Relaxed structures from a DFT study of the aqueous cleavage of the Si-O bond of Si(OH)2-O in the ring Si(OH)2O(Si(OH)2O)3 (a cluster model of SiO2) by HF; 3 further explicit waters

They can include metastable forms and fragments. Learned potentials proposed many of the starting structures.

The reactants' complex (1 F, 15 H, 15 O and 4 Si atoms, singlet), relaxed in B3LYP-D4 in a continuum of water:
35
pbc="F F F"
O -0.463 -1.82 1.867
Si -0.572 -2.332 0.315
O -1.14 -3.852 0.219
O 0.876 -2.19 -0.403
Si 2.233 -1.377 -0.806
O 3.282 -1.398 0.434
O 2.928 -2.026 -2.126
O 1.834 0.147 -1.206
Si 0.757 1.286 -1.629
O 1.132 1.985 -3.049
O 0.671 2.421 -0.464
O -0.692 0.582 -1.881
Si -2.044 -0.038 -1.221
O -3.186 -0.277 -2.351
O -2.643 0.989 -0.1
O -1.679 -1.429 -0.462
F 0.624 1.669 2.005
O 1.815 -0.626 2.571
O -1.93 3.507 -0.331
O -1.506 0.635 2.279
H -0.969 3.325 -0.419
H -0.676 -4.567 0.681
H 2.899 -1.124 1.306
H 3.289 -2.925 -2.087
H 1.959 2.482 -3.135
H 0.702 2.14 0.496
H -3.025 -0.891 -3.084
H -2.486 1.975 -0.235
H 0.421 -1.493 2.201
H 2.124 -0.666 3.489
H 1.483 0.297 2.424
H -2.179 3.967 -1.148
H -1.271 -0.335 2.246
H -2.029 0.808 1.44
H -0.541 1.152 2.164

The products' complex (1 F, 15 H, 15 O and 4 Si atoms, singlet), relaxed in B3LYP-D4 in a continuum of water:
35
pbc="F F F"
O 2.259 -0.27 -2.066
Si 0.672 -0.369 -1.74
O -0.082 -0.495 -3.171
O 0.185 0.95 -0.924
Si -0.108 2.265 -0.054
O -1.74 2.416 -0.073
O 0.654 3.593 -0.609
O 0.448 2.082 1.463
Si 0.839 1.054 2.654
O 1.981 0.012 2.156
O -0.419 0.256 3.276
O -1.245 -1.373 1.326
Si -0.146 -2.331 0.585
O 1.102 -2.545 1.612
O -0.744 -3.795 0.174
O 0.325 -1.667 -0.82
F 1.401 1.96 3.85
O -2.689 -1.139 -2.728
O 3.591 0.69 0.128
O -3.004 -0.103 -0.134
H 2.833 0.058 -1.332
H -1.041 -0.736 -3.128
H -2.162 3.147 0.404
H 0.434 3.931 -1.49
H 2.611 0.272 1.427
H -0.842 -0.395 2.653
H 1.544 -1.718 1.911
H -1.127 -4.355 0.866
H 3.662 1.657 0.057
H -3.341 -0.813 -3.368
H -2.816 -2.101 -2.708
H 4.502 0.378 0.252
H -1.943 -0.901 0.765
H -2.926 -0.433 -1.056
H -2.667 0.818 -0.157

An intermediate (1 F, 15 H, 15 O and 4 Si atoms, singlet), relaxed in B3LYP-D4 in a continuum of water:
35
pbc="F F F"
O -0.666 -2.589 0.042
Si -1.161 -1.556 1.212
O -2.284 -2.201 2.202
O 0.177 -1.151 2.042
Si 1.313 0.008 2.226
O 1.747 0.137 3.795
O 2.616 -0.574 1.411
O 0.763 1.394 1.64
Si 0.831 2.539 0.424
O 0.096 4.017 0.696
O 1.728 2.148 -0.974
O -0.596 1.968 -0.37
Si -1.755 0.909 -0.591
O -3.248 1.583 -0.596
O -1.431 0.156 -2.032
O -1.861 -0.244 0.565
F 2.316 3.173 1.097
O 1.165 0.107 -2.377
O 1.857 -1.874 -0.956
O -2.229 -2.449 -2.187
H 1.002 -2.247 -0.64
H -2.083 -3.022 2.676
H 1.176 0.627 4.406
H 3.428 -0.045 1.372
H 0.68 4.648 1.141
H 2.671 2.353 -0.899
H -3.403 2.352 -1.164
H -1.81 -0.746 -2.183
H -1.243 -2.678 -0.757
H 1.436 0.949 -1.841
H 0.154 0.095 -2.356
H 2.257 -1.474 -0.151
H -3.172 -2.657 -2.084
H 1.472 -0.718 -1.815
H -1.942 -2.939 -2.975

An intermediate (1 F, 15 H, 15 O and 4 Si atoms, singlet), relaxed in B3LYP-D4 in a continuum of water:
35
pbc="F F F"
O 3.367 0.232 -0.848
Si 1.819 0.085 -1.34
O 1.903 -0.003 -2.954
O 0.918 1.365 -0.882
Si -0.069 2.061 0.213
O -1.608 1.619 -0.106
O 0.064 3.687 0.176
O 0.393 1.646 1.71
Si 0.944 0.403 2.641
O 2.154 -0.551 2.027
O -0.022 -0.088 3.888
O -0.206 -0.819 1.554
Si 0.201 -1.962 0.409
O 0.922 -3.247 1.094
O -1.17 -2.515 -0.257
O 1.134 -1.255 -0.711
F 1.953 1.354 3.582
O -2.084 -0.442 -1.761
O -0.585 -0.099 -4.041
O -2.645 -0.1 1.855
H 3.526 0.154 0.106
H 1.041 -0.033 -3.44
H -2.559 0.639 1.213
H -0.29 4.166 -0.587
H 3.04 -0.351 2.363
H 0.184 0.336 4.734
H 1.701 -3.074 1.645
H -1.609 -1.867 -0.867
H -0.834 0.72 -4.502
H -3.021 -0.461 -2.006
H -1.774 0.89 -0.766
H -0.706 -0.804 -4.698
H -1.203 -0.637 1.706
H -1.587 -0.344 -2.611
H -3.294 -0.705 1.462

An intermediate (1 F, 15 H, 15 O and 4 Si atoms, singlet), relaxed in B3LYP-D4 in a continuum of water:
35
pbc="F F F"
O 3.295 -1.221 -0.679
Si 2.265 -0.373 0.259
O 3.005 0.03 1.649
O 0.917 -1.24 0.564
Si -0.464 -1.466 1.398
O -0.153 -1.674 2.983
O -1.25 -2.779 0.82
O -1.452 -0.213 1.144
Si -1.594 1.278 0.46
O -2.948 0.482 -0.655
O -2.79 2.328 0.894
O -0.699 1.564 -0.888
Si 0.781 1.748 -1.524
O 0.813 1.218 -3.059
O 1.209 3.319 -1.642
O 1.86 0.941 -0.602
F -0.452 1.991 1.523
O 1.085 0.765 3.443
O 0.201 -1.438 -3.131
O -2.165 -1.748 -1.693
H 3.72 -2.012 -0.316
H 2.423 0.343 2.385
H 0.298 -0.905 3.401
H -0.826 -3.65 0.86
H -3.323 1.061 -1.339
H -2.509 3.017 1.514
H 0.607 0.259 -3.187
H 1.197 3.869 -0.845
H -2.65 -0.381 -1.114
H 1.286 1.207 4.282
H 0.515 1.38 2.937
H 0.127 -1.828 -4.017
H 0.918 -1.931 -2.701
H -1.33 -1.643 -2.207
H -1.92 -2.298 -0.921
